Relaxed surfaces of Ta2N3 (Pnma)

Miller indices refer to the conventional cell with roughly a = 8.2 Å, b = 3.0 Å, c = 8.1 Å. A slab's termination, or an adsorbate's site, needn't be the most stable one. Unless it was free, the lattice is the bulk crystal's, which may come from another functional.

A (100) slab with CO added as an adsorbate (1 C, 72 N, 1 O and 48 Ta atoms), relaxed in r2SCAN with the first 60 atoms held:
122
Lattice="2.9811 8.1478 0 -8.9432 0 0 0 0 30.7844" pbc="T T F"
N -8.198 1.04 5.718
N -5.217 1.04 5.718
N -2.236 1.04 5.718
Ta -6.707 0.165 6.494
Ta -3.726 0.165 6.494
Ta -0.745 0.165 6.494
N -5.217 6.684 6.982
N -2.236 6.684 6.982
N 0.745 6.684 6.982
N -6.707 3.712 7.071
N -3.726 3.712 7.071
N -0.745 3.712 7.071
Ta -6.707 5.536 7.868
Ta -3.726 5.536 7.868
Ta -0.745 5.536 7.868
Ta -5.217 2.768 8.099
Ta -2.236 2.768 8.099
Ta 0.745 2.768 8.099
N -6.707 1.063 8.259
N -3.726 1.063 8.259
N -0.745 1.063 8.259
N -5.217 4.612 9.07
N -2.236 4.612 9.07
N 0.745 4.612 9.07
N -3.726 6.812 9.593
N -0.745 6.812 9.593
N 2.236 6.812 9.593
Ta -8.198 0.137 9.679
Ta -5.217 0.137 9.679
Ta -2.236 0.137 9.679
N -5.217 2.406 10.231
N -2.236 2.406 10.231
N 0.745 2.406 10.231
Ta -6.707 3.92 10.514
Ta -3.726 3.92 10.514
Ta -0.745 3.92 10.514
N -6.707 0.46 11.167
N -3.726 0.46 11.167
N -0.745 0.46 11.167
N -5.217 5.127 11.655
N -2.236 5.127 11.655
N 0.745 5.127 11.655
Ta -3.726 6.632 11.875
Ta -0.745 6.632 11.875
Ta 2.236 6.632 11.875
Ta -8.198 1.556 12.319
Ta -5.217 1.556 12.319
Ta -2.236 1.556 12.319
N -6.707 3.076 12.5
N -3.726 3.076 12.5
N -0.745 3.076 12.5
N -5.217 7.783 13.093
N -2.236 7.783 13.093
N 0.745 7.783 13.093
Ta -5.217 4.157 13.685
Ta -2.236 4.157 13.685
Ta 0.745 4.157 13.685
N -6.707 5.726 13.852
N -3.726 5.726 13.852
N -0.745 5.726 13.852
N -8.202 1.665 14.431
N -5.214 1.665 14.434
N -2.235 1.663 14.435
Ta -6.708 0.106 14.611
Ta -3.727 0.102 14.612
Ta -0.744 0.094 14.613
N -6.708 3.721 15.187
N -3.73 3.723 15.183
N -0.742 3.723 15.182
N -5.218 7.168 15.794
N -2.235 7.169 15.792
N 0.745 7.16 15.796
Ta -3.726 5.654 15.945
Ta -0.75 5.651 15.944
Ta -6.704 5.645 15.959
Ta -5.209 2.568 16.426
Ta -2.236 2.565 16.393
Ta 0.738 2.566 16.426
N -6.706 1.052 16.647
N -3.723 1.049 16.665
N -0.75 1.048 16.662
N -5.222 4.557 17.095
N -2.24 4.564 17.08
N 0.752 4.551 17.093
Ta -5.222 8.014 17.827
Ta -2.233 8.007 17.824
Ta 0.747 7.969 17.843
N -3.731 6.512 18.052
N -0.743 6.488 18.06
N 2.238 6.492 18.057
Ta -3.745 4.272 18.546
Ta -0.726 4.255 18.534
N -2.242 2.778 18.639
Ta -6.709 4.182 18.578
N -5.203 2.742 18.682
N 0.735 2.727 18.677
N -3.683 0.519 19.305
N -0.792 0.522 19.307
N -6.709 0.564 19.264
N 0.755 5.103 19.938
N -5.202 5.145 19.967
N -2.262 5.159 19.961
Ta -2.24 1.729 20.218
Ta -0.79 6.773 20.206
Ta 2.279 6.771 20.197
Ta -3.728 6.869 20.221
Ta -8.208 1.456 20.485
Ta -5.217 1.463 20.475
N -3.731 2.701 21.302
N -0.753 2.698 21.349
N -5.226 7.84 21.299
N -2.229 7.845 21.293
N -6.712 2.666 21.36
N 0.747 7.858 21.47
Ta -5.217 4.298 21.738
Ta -2.235 4.33 21.745
Ta 0.747 4.31 21.697
N -6.712 5.362 22.304
N -0.733 5.387 22.29
N -3.737 5.237 22.475
C 0.748 7.85 22.703
O 0.75 7.9 23.853

A (100) slab with N added as an adsorbate (73 N and 48 Ta atoms), relaxed in r2SCAN with the first 60 atoms held:
121
Lattice="2.9811 8.1478 0 -8.9432 0 0 0 0 30.7844" pbc="T T F"
N -8.198 1.04 5.718
N -5.217 1.04 5.718
N -2.236 1.04 5.718
Ta -6.707 0.165 6.494
Ta -3.726 0.165 6.494
Ta -0.745 0.165 6.494
N -5.217 6.684 6.982
N -2.236 6.684 6.982
N 0.745 6.684 6.982
N -6.707 3.712 7.071
N -3.726 3.712 7.071
N -0.745 3.712 7.071
Ta -6.707 5.536 7.868
Ta -3.726 5.536 7.868
Ta -0.745 5.536 7.868
Ta -5.217 2.768 8.099
Ta -2.236 2.768 8.099
Ta 0.745 2.768 8.099
N -6.707 1.063 8.259
N -3.726 1.063 8.259
N -0.745 1.063 8.259
N -5.217 4.612 9.07
N -2.236 4.612 9.07
N 0.745 4.612 9.07
N -3.726 6.812 9.593
N -0.745 6.812 9.593
N 2.236 6.812 9.593
Ta -8.198 0.137 9.679
Ta -5.217 0.137 9.679
Ta -2.236 0.137 9.679
N -5.217 2.406 10.231
N -2.236 2.406 10.231
N 0.745 2.406 10.231
Ta -6.707 3.92 10.514
Ta -3.726 3.92 10.514
Ta -0.745 3.92 10.514
N -6.707 0.46 11.167
N -3.726 0.46 11.167
N -0.745 0.46 11.167
N -5.217 5.127 11.655
N -2.236 5.127 11.655
N 0.745 5.127 11.655
Ta -3.726 6.632 11.875
Ta -0.745 6.632 11.875
Ta 2.236 6.632 11.875
Ta -8.198 1.556 12.319
Ta -5.217 1.556 12.319
Ta -2.236 1.556 12.319
N -6.707 3.076 12.5
N -3.726 3.076 12.5
N -0.745 3.076 12.5
N -5.217 7.783 13.093
N -2.236 7.783 13.093
N 0.745 7.783 13.093
Ta -5.217 4.157 13.685
Ta -2.236 4.157 13.685
Ta 0.745 4.157 13.685
N -6.707 5.726 13.852
N -3.726 5.726 13.852
N -0.745 5.726 13.852
N -8.196 1.637 14.432
N -5.218 1.636 14.433
N -2.236 1.635 14.436
Ta -6.713 0.073 14.594
Ta -3.72 0.071 14.591
Ta -0.745 0.068 14.602
N -6.708 3.693 15.203
N -3.733 3.683 15.188
N -0.737 3.681 15.193
N -5.214 7.139 15.793
N 0.744 7.137 15.794
N -2.236 7.151 15.786
Ta -6.707 5.617 15.962
Ta -3.714 5.608 15.954
Ta -0.755 5.609 15.954
Ta -5.203 2.572 16.398
Ta -2.244 2.552 16.395
Ta 0.74 2.558 16.4
N -6.709 1.063 16.621
N -3.724 1.052 16.626
N -0.745 1.056 16.633
N -5.211 4.541 17.127
N -2.232 4.528 17.123
N 0.737 4.539 17.126
Ta -2.235 8.012 17.716
Ta -5.227 7.974 17.792
Ta 0.757 7.972 17.796
N -3.691 6.484 18.07
N -0.777 6.484 18.08
N 2.235 6.456 18.077
N -5.22 2.73 18.617
N -2.242 2.736 18.635
N 0.759 2.741 18.622
Ta -3.724 4.238 18.65
Ta -0.743 4.24 18.653
Ta -6.709 4.277 18.679
N -6.709 0.535 19.178
N -3.718 0.532 19.187
N -0.748 0.549 19.208
N -5.177 5.143 20.005
N 0.715 5.143 20.001
N -2.242 5.152 20.01
Ta 2.238 6.84 20.221
Ta -3.812 6.87 20.229
Ta -0.658 6.866 20.245
Ta -5.217 1.501 20.331
Ta -8.207 1.497 20.375
Ta -2.221 1.504 20.383
N -2.24 7.788 21.11
N -6.698 2.671 21.188
N -3.735 2.704 21.199
N -0.741 2.714 21.226
N -5.172 7.883 21.257
N 0.707 7.888 21.26
Ta -2.232 4.297 21.768
Ta -5.234 4.223 21.905
Ta 0.769 4.235 21.902
N -6.697 5.592 22.06
N -3.727 5.175 22.539
N -0.735 5.233 22.476
N -6.71 4.741 23.22

A (100) slab with N added as an adsorbate (73 N and 48 Ta atoms), relaxed in r2SCAN with the first 60 atoms held:
121
Lattice="2.9811 8.1478 0 -8.9432 0 0 0 0 30.7844" pbc="T T F"
N -8.198 1.04 5.718
N -5.217 1.04 5.718
N -2.236 1.04 5.718
Ta -6.707 0.165 6.494
Ta -3.726 0.165 6.494
Ta -0.745 0.165 6.494
N -5.217 6.684 6.982
N -2.236 6.684 6.982
N 0.745 6.684 6.982
N -6.707 3.712 7.071
N -3.726 3.712 7.071
N -0.745 3.712 7.071
Ta -6.707 5.536 7.868
Ta -3.726 5.536 7.868
Ta -0.745 5.536 7.868
Ta -5.217 2.768 8.099
Ta -2.236 2.768 8.099
Ta 0.745 2.768 8.099
N -6.707 1.063 8.259
N -3.726 1.063 8.259
N -0.745 1.063 8.259
N -5.217 4.612 9.07
N -2.236 4.612 9.07
N 0.745 4.612 9.07
N -3.726 6.812 9.593
N -0.745 6.812 9.593
N 2.236 6.812 9.593
Ta -8.198 0.137 9.679
Ta -5.217 0.137 9.679
Ta -2.236 0.137 9.679
N -5.217 2.406 10.231
N -2.236 2.406 10.231
N 0.745 2.406 10.231
Ta -6.707 3.92 10.514
Ta -3.726 3.92 10.514
Ta -0.745 3.92 10.514
N -6.707 0.46 11.167
N -3.726 0.46 11.167
N -0.745 0.46 11.167
N -5.217 5.127 11.655
N -2.236 5.127 11.655
N 0.745 5.127 11.655
Ta -3.726 6.632 11.875
Ta -0.745 6.632 11.875
Ta 2.236 6.632 11.875
Ta -8.198 1.556 12.319
Ta -5.217 1.556 12.319
Ta -2.236 1.556 12.319
N -6.707 3.076 12.5
N -3.726 3.076 12.5
N -0.745 3.076 12.5
N -5.217 7.783 13.093
N -2.236 7.783 13.093
N 0.745 7.783 13.093
Ta -5.217 4.157 13.685
Ta -2.236 4.157 13.685
Ta 0.745 4.157 13.685
N -6.707 5.726 13.852
N -3.726 5.726 13.852
N -0.745 5.726 13.852
N -8.203 1.638 14.434
N -5.208 1.64 14.43
N -2.24 1.638 14.435
Ta -6.708 0.072 14.6
Ta -3.73 0.071 14.596
Ta -0.741 0.074 14.594
N -6.7 3.684 15.194
N -3.727 3.697 15.197
N -0.754 3.684 15.19
N -5.227 7.14 15.793
N -2.228 7.138 15.788
N 0.749 7.152 15.795
Ta -6.716 5.61 15.952
Ta -3.725 5.622 15.966
Ta -0.736 5.608 15.958
Ta -5.207 2.567 16.399
Ta -2.243 2.573 16.404
Ta 0.736 2.554 16.391
N -6.706 1.062 16.611
N -3.727 1.057 16.626
N -0.747 1.059 16.633
N -5.228 4.546 17.122
N -2.228 4.55 17.133
N 0.745 4.524 17.117
Ta 0.753 8.006 17.744
Ta -5.218 7.982 17.789
Ta -2.243 7.979 17.773
N -3.73 6.466 18.045
N -0.703 6.48 18.084
N 2.197 6.482 18.116
N -5.228 2.737 18.627
N -2.233 2.742 18.643
N 0.746 2.731 18.627
Ta -3.744 4.234 18.654
Ta -0.724 4.231 18.658
Ta -6.722 4.266 18.651
N -3.725 0.531 19.175
N -0.756 0.536 19.199
N -6.716 0.565 19.17
N -5.17 5.112 20.007
N 0.703 5.08 20.003
N -2.252 5.171 20.055
Ta -3.727 6.865 20.139
Ta -0.819 6.869 20.237
Ta -5.214 1.49 20.337
Ta 2.328 6.819 20.329
Ta -8.24 1.483 20.356
Ta -2.248 1.526 20.36
N 0.72 7.797 21.108
N -3.729 2.694 21.175
N -0.775 2.688 21.234
N -2.242 7.843 21.224
N -5.173 7.869 21.245
N -6.713 2.552 21.356
Ta -2.219 4.264 21.835
Ta -5.253 4.29 21.931
Ta 0.815 4.352 21.909
N -6.677 5.618 22.111
N -0.742 5.201 22.578
N -6.717 3.008 22.7
N -3.716 5.028 22.731

A (100) slab with O added as an adsorbate (72 N, 1 O and 48 Ta atoms), relaxed in r2SCAN with the first 60 atoms held:
121
Lattice="2.9811 8.1478 0 -8.9432 0 0 0 0 30.7844" pbc="T T F"
N -8.198 1.04 5.718
N -5.217 1.04 5.718
N -2.236 1.04 5.718
Ta -6.707 0.165 6.494
Ta -3.726 0.165 6.494
Ta -0.745 0.165 6.494
N -5.217 6.684 6.982
N -2.236 6.684 6.982
N 0.745 6.684 6.982
N -6.707 3.712 7.071
N -3.726 3.712 7.071
N -0.745 3.712 7.071
Ta -6.707 5.536 7.868
Ta -3.726 5.536 7.868
Ta -0.745 5.536 7.868
Ta -5.217 2.768 8.099
Ta -2.236 2.768 8.099
Ta 0.745 2.768 8.099
N -6.707 1.063 8.259
N -3.726 1.063 8.259
N -0.745 1.063 8.259
N -5.217 4.612 9.07
N -2.236 4.612 9.07
N 0.745 4.612 9.07
N -3.726 6.812 9.593
N -0.745 6.812 9.593
N 2.236 6.812 9.593
Ta -8.198 0.137 9.679
Ta -5.217 0.137 9.679
Ta -2.236 0.137 9.679
N -5.217 2.406 10.231
N -2.236 2.406 10.231
N 0.745 2.406 10.231
Ta -6.707 3.92 10.514
Ta -3.726 3.92 10.514
Ta -0.745 3.92 10.514
N -6.707 0.46 11.167
N -3.726 0.46 11.167
N -0.745 0.46 11.167
N -5.217 5.127 11.655
N -2.236 5.127 11.655
N 0.745 5.127 11.655
Ta -3.726 6.632 11.875
Ta -0.745 6.632 11.875
Ta 2.236 6.632 11.875
Ta -8.198 1.556 12.319
Ta -5.217 1.556 12.319
Ta -2.236 1.556 12.319
N -6.707 3.076 12.5
N -3.726 3.076 12.5
N -0.745 3.076 12.5
N -5.217 7.783 13.093
N -2.236 7.783 13.093
N 0.745 7.783 13.093
Ta -5.217 4.157 13.685
Ta -2.236 4.157 13.685
Ta 0.745 4.157 13.685
N -6.707 5.726 13.852
N -3.726 5.726 13.852
N -0.745 5.726 13.852
N -8.197 1.626 14.425
N -5.219 1.627 14.425
N -2.235 1.625 14.432
Ta -0.747 0.048 14.599
Ta -6.713 0.057 14.59
Ta -3.72 0.054 14.591
N -6.709 3.688 15.201
N -3.733 3.676 15.193
N -0.736 3.674 15.197
N -5.214 7.124 15.792
N -2.237 7.141 15.78
N 0.743 7.124 15.794
Ta -6.708 5.604 15.99
Ta -3.712 5.595 15.969
Ta -0.76 5.596 15.968
Ta -2.242 2.543 16.388
Ta -5.216 2.568 16.386
Ta 0.752 2.559 16.393
N -3.723 1.047 16.604
N -0.746 1.049 16.614
N -6.708 1.056 16.603
N -5.219 4.525 17.146
N -2.232 4.515 17.139
N 0.745 4.526 17.148
Ta -2.231 8.005 17.702
Ta -5.235 7.97 17.763
Ta 0.759 7.975 17.778
N 2.235 6.445 18.081
N -3.693 6.472 18.063
N -0.781 6.476 18.068
N -5.158 2.689 18.549
N 0.699 2.688 18.549
N -2.244 2.737 18.639
Ta -6.708 4.205 18.74
Ta -3.726 4.245 18.687
Ta -0.74 4.235 18.691
N -6.703 0.527 19.137
N -3.712 0.532 19.167
N -0.758 0.542 19.199
N -5.139 5.124 20.025
N 0.663 5.119 20.027
N -2.237 5.163 20.082
Ta 2.232 6.796 20.223
Ta -3.799 6.893 20.218
Ta -0.672 6.878 20.215
Ta -8.215 1.528 20.312
Ta -5.203 1.559 20.278
Ta -2.218 1.501 20.396
N -6.702 2.872 20.748
N -2.237 7.818 21.082
N -3.739 2.684 21.182
N -0.729 2.699 21.182
N -5.165 7.902 21.214
N 0.694 7.873 21.243
Ta -2.25 4.274 21.855
Ta -5.35 4.272 22.036
Ta 0.844 4.254 22.036
N -6.717 5.654 21.979
N -0.739 5.048 22.712
N -3.754 5.07 22.692
O -6.725 3.455 23.188

A (100) slab with O added as an adsorbate (72 N, 1 O and 48 Ta atoms), relaxed in r2SCAN with the first 60 atoms held:
121
Lattice="2.9811 8.1478 0 -8.9432 0 0 0 0 30.7844" pbc="T T F"
N -8.198 1.04 5.718
N -5.217 1.04 5.718
N -2.236 1.04 5.718
Ta -6.707 0.165 6.494
Ta -3.726 0.165 6.494
Ta -0.745 0.165 6.494
N -5.217 6.684 6.982
N -2.236 6.684 6.982
N 0.745 6.684 6.982
N -6.707 3.712 7.071
N -3.726 3.712 7.071
N -0.745 3.712 7.071
Ta -6.707 5.536 7.868
Ta -3.726 5.536 7.868
Ta -0.745 5.536 7.868
Ta -5.217 2.768 8.099
Ta -2.236 2.768 8.099
Ta 0.745 2.768 8.099
N -6.707 1.063 8.259
N -3.726 1.063 8.259
N -0.745 1.063 8.259
N -5.217 4.612 9.07
N -2.236 4.612 9.07
N 0.745 4.612 9.07
N -3.726 6.812 9.593
N -0.745 6.812 9.593
N 2.236 6.812 9.593
Ta -8.198 0.137 9.679
Ta -5.217 0.137 9.679
Ta -2.236 0.137 9.679
N -5.217 2.406 10.231
N -2.236 2.406 10.231
N 0.745 2.406 10.231
Ta -6.707 3.92 10.514
Ta -3.726 3.92 10.514
Ta -0.745 3.92 10.514
N -6.707 0.46 11.167
N -3.726 0.46 11.167
N -0.745 0.46 11.167
N -5.217 5.127 11.655
N -2.236 5.127 11.655
N 0.745 5.127 11.655
Ta -3.726 6.632 11.875
Ta -0.745 6.632 11.875
Ta 2.236 6.632 11.875
Ta -8.198 1.556 12.319
Ta -5.217 1.556 12.319
Ta -2.236 1.556 12.319
N -6.707 3.076 12.5
N -3.726 3.076 12.5
N -0.745 3.076 12.5
N -5.217 7.783 13.093
N -2.236 7.783 13.093
N 0.745 7.783 13.093
Ta -5.217 4.157 13.685
Ta -2.236 4.157 13.685
Ta 0.745 4.157 13.685
N -6.707 5.726 13.852
N -3.726 5.726 13.852
N -0.745 5.726 13.852
N -8.203 1.65 14.436
N -5.209 1.656 14.442
N -2.236 1.651 14.433
Ta -6.705 0.099 14.601
Ta -3.732 0.091 14.597
Ta -0.741 0.08 14.589
N -6.706 3.683 15.205
N -3.72 3.702 15.2
N -0.753 3.702 15.195
N -5.2 7.17 15.785
N -2.238 7.153 15.818
N 0.73 7.174 15.768
Ta -6.717 5.618 15.941
Ta -3.728 5.632 15.951
Ta -0.738 5.63 15.96
Ta -5.185 2.557 16.404
Ta -2.233 2.599 16.419
Ta 0.714 2.586 16.414
N -6.701 1.082 16.65
N -3.724 1.061 16.646
N -0.743 1.067 16.621
N -5.214 4.529 17.112
N -2.244 4.582 17.144
N 0.74 4.556 17.129
Ta 0.794 8.005 17.729
Ta -5.23 8.024 17.76
Ta -2.234 7.996 17.837
N 2.221 6.513 17.883
N -3.77 6.491 18.126
N -0.681 6.5 18.091
N -2.229 2.73 18.643
N 0.797 2.753 18.638
Ta -0.725 4.211 18.636
Ta -3.768 4.276 18.646
N -5.245 2.768 18.693
Ta -6.679 4.363 18.677
N -3.704 0.529 19.217
N -0.69 0.51 19.184
N -6.699 0.501 19.252
N -5.289 5.245 19.941
N -2.183 5.168 20.006
N 0.707 5.126 20.08
Ta -0.767 6.87 20.226
Ta -2.192 1.477 20.32
Ta -3.65 6.775 20.297
Ta -8.17 1.429 20.358
Ta -5.214 1.526 20.446
Ta 2.353 6.594 21.023
N -0.727 2.681 21.121
N 0.77 7.771 21.205
N -3.675 2.644 21.315
N -2.181 7.828 21.276
N -6.718 2.621 21.365
N -5.156 7.826 21.372
Ta 0.686 4.141 21.801
Ta -2.31 4.248 21.77
N -3.769 5.331 22.233
Ta -5.204 3.944 22.373
N -6.752 5.3 22.437
N -0.773 4.936 22.682
O -5.079 3.282 23.958

A (100) slab (72 N and 48 Ta atoms), relaxed in r2SCAN with the first 60 atoms held:
120
Lattice="2.9811 8.1478 0 -8.9432 0 0 0 0 30.7844" pbc="T T F"
N -8.198 1.04 5.718
N -5.217 1.04 5.718
N -2.236 1.04 5.718
Ta -6.707 0.165 6.494
Ta -3.726 0.165 6.494
Ta -0.745 0.165 6.494
N -5.217 6.684 6.982
N -2.236 6.684 6.982
N 0.745 6.684 6.982
N -6.707 3.712 7.071
N -3.726 3.712 7.071
N -0.745 3.712 7.071
Ta -6.707 5.536 7.868
Ta -3.726 5.536 7.868
Ta -0.745 5.536 7.868
Ta -5.217 2.768 8.099
Ta -2.236 2.768 8.099
Ta 0.745 2.768 8.099
N -6.707 1.063 8.259
N -3.726 1.063 8.259
N -0.745 1.063 8.259
N -5.217 4.612 9.07
N -2.236 4.612 9.07
N 0.745 4.612 9.07
N -3.726 6.812 9.593
N -0.745 6.812 9.593
N 2.236 6.812 9.593
Ta -8.198 0.137 9.679
Ta -5.217 0.137 9.679
Ta -2.236 0.137 9.679
N -5.217 2.406 10.231
N -2.236 2.406 10.231
N 0.745 2.406 10.231
Ta -6.707 3.92 10.514
Ta -3.726 3.92 10.514
Ta -0.745 3.92 10.514
N -6.707 0.46 11.167
N -3.726 0.46 11.167
N -0.745 0.46 11.167
N -5.217 5.127 11.655
N -2.236 5.127 11.655
N 0.745 5.127 11.655
Ta -3.726 6.632 11.875
Ta -0.745 6.632 11.875
Ta 2.236 6.632 11.875
Ta -8.198 1.556 12.319
Ta -5.217 1.556 12.319
Ta -2.236 1.556 12.319
N -6.707 3.076 12.5
N -3.726 3.076 12.5
N -0.745 3.076 12.5
N -5.217 7.783 13.093
N -2.236 7.783 13.093
N 0.745 7.783 13.093
Ta -5.217 4.157 13.685
Ta -2.236 4.157 13.685
Ta 0.745 4.157 13.685
N -6.707 5.726 13.852
N -3.726 5.726 13.852
N -0.745 5.726 13.852
N -8.198 1.655 14.433
N -5.216 1.655 14.432
N -2.236 1.655 14.432
Ta -6.707 0.09 14.598
Ta -3.727 0.089 14.597
Ta -0.745 0.09 14.597
N -6.707 3.707 15.196
N -3.726 3.708 15.196
N -0.746 3.707 15.196
N -5.217 7.153 15.784
N -2.236 7.152 15.783
N 0.746 7.152 15.783
Ta -6.707 5.632 15.963
Ta -3.726 5.633 15.963
Ta -0.744 5.632 15.964
Ta -5.215 2.562 16.408
Ta -2.237 2.565 16.409
Ta 0.743 2.562 16.408
N -6.707 1.064 16.63
N -3.726 1.062 16.63
N -0.746 1.063 16.631
N -5.218 4.538 17.12
N -2.236 4.54 17.121
N 0.746 4.537 17.12
Ta -5.216 7.988 17.777
Ta -2.235 7.986 17.778
Ta 0.747 7.986 17.773
N -3.727 6.473 18.052
N -0.744 6.472 18.052
N 2.236 6.472 18.057
Ta -6.707 4.245 18.634
Ta -3.726 4.242 18.635
Ta -0.745 4.241 18.636
N -5.217 2.758 18.665
N -2.234 2.757 18.664
N 0.746 2.756 18.663
N -6.706 0.558 19.204
N -3.725 0.555 19.202
N -0.743 0.552 19.205
N -5.21 5.164 20.034
N -2.236 5.166 20.039
N 0.74 5.163 20.033
Ta -3.722 6.872 20.178
Ta -0.749 6.871 20.178
Ta 2.237 6.868 20.188
Ta -8.196 1.476 20.409
Ta -5.213 1.477 20.41
Ta -2.234 1.474 20.406
N -5.215 7.83 21.225
N -2.234 7.832 21.228
N 0.744 7.829 21.224
N -3.725 2.649 21.26
N -0.744 2.65 21.261
N -6.705 2.654 21.277
Ta -5.218 4.261 21.8
Ta -2.235 4.253 21.803
Ta 0.746 4.261 21.799
N -3.726 5.095 22.611
N -0.745 5.101 22.607
N -6.707 5.152 22.559
